Relaxed structures: CuZn(110) on Al-ended Ti2AlC(0001) (211 MAX structure)

The metal film is strained to fit the substrate, and the learned potential PET-MAD placed it. DFT then relaxed the substrate's upper half and the film's two nearest planes, with the rest of the film rigid.

The strained film alone (28 Cu and 28 Zn atoms), relaxed in r2SCAN+rVV10:
56
Lattice="4.5741 -2.6409 0 6.0988 15.8452 0 0 0 30.6267" pbc="T T F"
Zn 1.733 1.643 18.987
Zn 5.947 1.932 18.983
Zn 5.443 5.02 19.001
Zn 5.013 8.031 18.989
Zn 4.647 10.982 18.987
Zn 8.707 11.451 18.992
Zn 8.335 14.399 18.991
Cu 4.015 0.34 19.126
Cu 3.666 3.243 19.124
Cu 3.15 6.346 19.133
Cu 7.303 6.718 19.129
Cu 6.942 9.659 19.124
Cu 6.415 12.78 19.134
Cu 6.052 15.709 19.124
Zn 4.253 -1.227 21.032
Cu 1.968 0.098 21.012
Cu 5.692 3.47 21.012
Zn 3.401 4.786 21.033
Cu 5.221 6.52 21.037
Cu 8.946 9.894 21.009
Zn 6.658 11.215 21.034
Zn 3.826 1.793 21.084
Cu 1.532 3.11 21.055
Zn 7.51 5.198 21.062
Zn 7.088 8.202 21.072
Cu 4.797 9.519 21.052
Cu 8.5 12.92 21.054
Zn 6.216 14.24 21.087
Cu 4.034 0.282 23.022
Zn 1.747 1.602 23.022
Zn 5.886 1.979 23.022
Cu 3.599 3.3 23.022
Zn 5.45 4.998 23.022
Cu 3.163 6.318 23.022
Cu 7.302 6.695 23.022
Zn 5.015 8.016 23.022
Cu 6.866 9.713 23.022
Zn 4.579 11.034 23.022
Zn 8.717 11.411 23.022
Cu 6.43 12.731 23.022
Cu 10.569 13.109 23.022
Zn 8.282 14.429 23.022
Zn 4.252 -1.227 25.077
Cu 1.965 0.093 25.077
Zn 3.817 1.791 25.077
Cu 1.53 3.111 25.077
Cu 5.668 3.488 25.077
Zn 3.381 4.809 25.077
Zn 7.519 5.186 25.077
Cu 5.232 6.507 25.077
Zn 7.084 8.204 25.077
Cu 4.797 9.525 25.077
Cu 8.935 9.902 25.077
Zn 6.648 11.222 25.077
Cu 8.5 12.92 25.077
Zn 6.213 14.241 25.077

The substrate's slab alone (22 Al, 22 C and 44 Ti atoms), relaxed in r2SCAN+rVV10:
88
Lattice="4.5741 -2.6409 0 6.0988 15.8452 0 0 0 30.6267" pbc="T T F"
Ti 1.524 -0.88 5.5
Ti 4.574 -0.88 5.5
Ti 3.049 1.761 5.5
Ti 6.098 1.761 5.5
Ti 4.574 4.401 5.5
Ti 3.049 7.042 5.5
Ti 6.098 7.042 5.5
Ti 4.574 9.683 5.5
Ti 7.623 9.683 5.5
Ti 6.098 12.324 5.5
Ti 9.148 12.324 5.5
C -0.001 0 6.618
C 3.049 0 6.618
C 1.524 2.641 6.618
C 4.574 2.641 6.618
C 3.049 5.281 6.618
C 6.098 5.281 6.618
C 4.574 7.922 6.618
C 7.623 7.922 6.618
C 6.098 10.563 6.618
C 9.148 10.563 6.618
C 7.623 13.204 6.618
Ti 3.049 -1.761 7.792
Ti 1.524 0.88 7.792
Ti 4.573 0.88 7.792
Ti 3.049 3.52 7.792
Ti 6.098 3.52 7.792
Ti 4.574 6.161 7.792
Ti 7.623 6.161 7.792
Ti 6.098 8.802 7.792
Ti 4.573 11.443 7.792
Ti 7.623 11.443 7.792
Ti 6.098 14.084 7.792
Al 1.525 -0.88 10.059
Al 4.574 -0.88 10.059
Al 3.049 1.761 10.059
Al 6.099 1.761 10.059
Al 4.574 4.401 10.059
Al 3.049 7.042 10.059
Al 6.099 7.042 10.059
Al 4.574 9.683 10.059
Al 7.624 9.683 10.059
Al 6.099 12.324 10.059
Al 9.148 12.324 10.059
Ti 3.049 -1.761 12.334
Ti 1.525 0.88 12.334
Ti 4.574 0.88 12.334
Ti 3.049 3.521 12.334
Ti 6.099 3.521 12.334
Ti 4.574 6.162 12.334
Ti 7.624 6.162 12.334
Ti 6.099 8.803 12.334
Ti 4.574 11.444 12.334
Ti 7.624 11.444 12.334
Ti 6.099 14.085 12.334
C 0 0 13.472
C 3.049 0 13.472
C 1.524 2.641 13.472
C 4.574 2.641 13.472
C 3.049 5.282 13.472
C 6.098 5.282 13.472
C 4.574 7.923 13.472
C 7.623 7.923 13.472
C 6.098 10.564 13.472
C 9.148 10.564 13.472
C 7.623 13.204 13.472
Ti 1.524 -0.88 14.634
Ti 4.574 -0.88 14.634
Ti 3.049 1.761 14.634
Ti 6.098 1.761 14.634
Ti 4.574 4.402 14.634
Ti 3.049 7.043 14.634
Ti 6.098 7.042 14.634
Ti 4.574 9.683 14.634
Ti 7.623 9.683 14.634
Ti 6.098 12.324 14.634
Ti 9.148 12.324 14.634
Al 3.049 -1.76 16.864
Al 1.524 0.88 16.864
Al 4.574 0.88 16.864
Al 3.049 3.521 16.864
Al 6.098 3.521 16.864
Al 4.574 6.162 16.864
Al 7.623 6.162 16.864
Al 6.098 8.803 16.864
Al 4.574 11.444 16.864
Al 7.623 11.444 16.864
Al 6.098 14.085 16.864

The strained film alone (28 Cu and 28 Zn atoms), relaxed in r2SCAN+rVV10:
56
Lattice="4.5741 -2.6409 0 6.0988 15.8452 0 0 0 30.6267" pbc="T T F"
Zn 1.721 1.4 19.189
Zn 5.859 1.777 19.189
Zn 5.424 4.795 19.189
Zn 4.988 7.813 19.189
Zn 4.552 10.831 19.189
Zn 8.691 11.209 19.189
Zn 8.255 14.227 19.189
Cu 4.008 0.079 19.334
Cu 3.572 3.097 19.334
Cu 3.137 6.115 19.334
Cu 7.275 6.493 19.334
Cu 6.84 9.511 19.334
Cu 6.404 12.529 19.334
Cu 10.542 12.906 19.334
Cu 1.938 -0.109 21.232
Cu 1.502 2.909 21.232
Cu 5.641 3.287 21.232
Cu 5.205 6.305 21.232
Cu 4.77 9.323 21.232
Cu 8.908 9.7 21.232
Cu 8.473 12.718 21.232
Zn 4.225 -1.43 21.263
Zn 3.79 1.589 21.263
Zn 3.354 4.607 21.263
Zn 7.493 4.984 21.263
Zn 7.057 8.002 21.263
Zn 6.621 11.02 21.263
Zn 6.186 14.038 21.263
Cu 4.009 0.081 23.224
Zn 1.722 1.401 23.224
Zn 5.86 1.779 23.224
Cu 3.573 3.099 23.224
Zn 5.425 4.797 23.224
Cu 3.138 6.117 23.224
Cu 7.276 6.495 23.224
Zn 4.989 7.815 23.224
Cu 6.84 9.513 23.224
Zn 4.553 10.833 23.224
Zn 8.692 11.21 23.224
Cu 6.405 12.531 23.224
Cu 10.543 12.908 23.224
Zn 8.256 14.229 23.224
Zn 4.227 -1.428 25.279
Cu 1.94 -0.108 25.279
Zn 3.791 1.59 25.279
Cu 1.504 2.91 25.279
Cu 5.643 3.288 25.279
Zn 3.355 4.608 25.279
Zn 7.494 4.985 25.279
Cu 5.207 6.306 25.279
Zn 7.058 8.004 25.279
Cu 4.771 9.324 25.279
Cu 8.91 9.701 25.279
Zn 6.623 11.022 25.279
Cu 8.474 12.719 25.279
Zn 6.187 14.04 25.279
